Relaxed structures: Cmc21 K2Se3(110) on R-3m NaLuS2(0001)

1 cell of K2Se3(110) on 4 of NaLuS2(0001), with [1-10] along [1-100]; the film is strained by +4.1% and +2.0% in the plane and −2.0% along its normal. The learned potential PET-MAD placed the film on the substrate, for up to three pairs of terminations. DFT then relaxed up to 6 Å on each side of the interface, with the rest of the substrate held and the rest of the film rigid, and the same atoms of each slab alone.

The interface (16 K, 12 Lu, 12 Na, 24 S and 24 Se atoms), relaxed in r2SCAN+rVV10:
88
Lattice="-5.7972 -3.347 0 3.8648 -6.6941 0 0 0 57.6" pbc="T T F"
Na -0.026 -6.708 6.961
Na -1.958 -3.361 6.961
S 1.935 -7.807 8.331
S 0.002 -4.46 8.331
S -1.94 -7.812 8.372
S -3.872 -4.465 8.372
Lu 1.946 -5.572 9.829
Lu 0.013 -2.225 9.829
Lu -0.024 -8.936 9.858
Lu -1.957 -5.589 9.858
S 0.012 -6.685 11.326
S 3.851 -6.701 11.332
S 1.918 -3.354 11.332
S -1.921 -3.338 11.326
Na -1.932 -7.81 13.107
Na -3.865 -4.463 13.107
Na 0 -4.463 13.107
Na -1.932 -1.116 13.107
S -1.932 -5.578 14.899
S 1.932 -5.578 14.899
S -3.865 -2.231 14.899
S 0 -2.231 14.899
Lu 0 -6.694 16.377
Lu -1.932 -3.347 16.377
Lu 1.932 -3.347 16.377
Lu 0 0 16.377
S -1.932 -7.81 17.855
S -3.865 -4.463 17.855
S 0 -4.463 17.855
S -1.932 -1.116 17.855
Na -1.932 -5.578 19.646
Na 1.932 -5.578 19.646
Na -3.865 -2.231 19.646
Na 0 -2.231 19.646
S -3.86 -6.697 21.438
S -0.005 -6.699 21.448
S -1.93 -3.358 21.443
S -5.787 -3.345 21.434
Lu -1.949 -7.813 22.922
Lu -3.871 -4.481 22.913
Lu 0.014 -4.463 22.926
Lu -1.911 -1.111 22.902
S -1.942 -5.57 24.405
S 1.951 -5.589 24.389
S -3.859 -2.241 24.371
S 0 -2.24 24.391
Na -0.021 -6.657 25.907
Na -1.931 -3.351 26.022
K -5.62 -3.402 26.61
Se 1.192 -7.979 28.061
Se 1.809 -5.754 28.696
Se -2.949 -5.01 28.858
K -0.282 -2.793 29.641
K -0.525 -7.106 30.579
Se 2.941 -6.099 30.738
Se -3.288 -3.913 30.949
Se -1.368 -4.369 32.34
K -3.65 -6.895 32.617
K -1.235 -1.143 33.529
Se -0.875 -8.487 33.613
Se -0.223 -6.492 34.77
K -2.777 -3.974 35.438
Se 0.555 -3.227 35.501
Se 1.154 -7.322 36.549
K -2.328 -8.184 36.622
Se 0.502 -1.633 37.288
Se -3.231 -5.379 38.448
K 0.245 -4.754 38.526
K -2.959 -2.138 39.549
Se 3.199 -6.135 39.633
Se -1.947 -7.487 40.79
K -4.5 -4.969 41.458
Se -1.168 -4.221 41.521
Se -0.569 -8.316 42.569
K 1.746 -5.832 42.642
Se -1.222 -2.628 43.308
K -1.479 -5.749 44.546
Se 0.843 -3.027 44.468
K -4.682 -3.133 45.568
Se 1.476 -7.13 45.652
Se 2.17 -5.157 46.836
Se -2.868 -5.176 47.5
K -0.381 -2.645 47.517
K 0.05 -7.007 48.631
Se 3.43 -6.021 48.677
Se -2.741 -3.76 49.418
K -3.541 -6.747 50.427
Se -0.881 -4.551 50.65

The strained slab of Cmc21 K2Se3(110) alone (16 K and 24 Se atoms), relaxed in r2SCAN+rVV10:
40
Lattice="-5.7972 -3.347 0 3.8648 -6.6941 0 0 0 38.4" pbc="T T F"
Se 1.276 -7.717 7.637
K -5.131 -3.21 7.824
Se 1.588 -5.702 8.834
Se -3.439 -5.541 9.575
K -0.908 -3.102 9.594
K -0.566 -7.222 10.719
Se 2.854 -6.344 10.748
Se -3.547 -3.985 11.389
Se -1.497 -4.415 12.565
K 2.021 -3.724 12.661
K -1.213 -1.153 13.689
Se -0.853 -8.497 13.773
Se -0.201 -6.502 14.93
K -2.755 -3.984 15.599
Se 0.577 -3.237 15.661
Se 1.176 -7.332 16.709
K -2.306 -8.194 16.782
Se 0.524 -1.643 17.448
Se -3.209 -5.389 18.608
K 0.267 -4.764 18.686
K -2.937 -2.148 19.709
Se 3.221 -6.145 19.793
Se -1.924 -7.497 20.95
K -4.478 -4.979 21.619
Se -1.146 -4.232 21.681
Se -0.547 -8.327 22.729
K 1.768 -5.842 22.802
Se -1.199 -2.638 23.468
Se 0.865 -3.037 24.628
K -1.456 -5.76 24.706
K -4.66 -3.143 25.729
Se 1.498 -7.14 25.812
Se 2.192 -5.167 26.996
Se -2.846 -5.186 27.661
K -0.359 -2.655 27.677
K 0.072 -7.017 28.791
Se 3.452 -6.031 28.837
Se -2.719 -3.77 29.578
K -3.518 -6.757 30.588
Se -0.859 -4.561 30.81
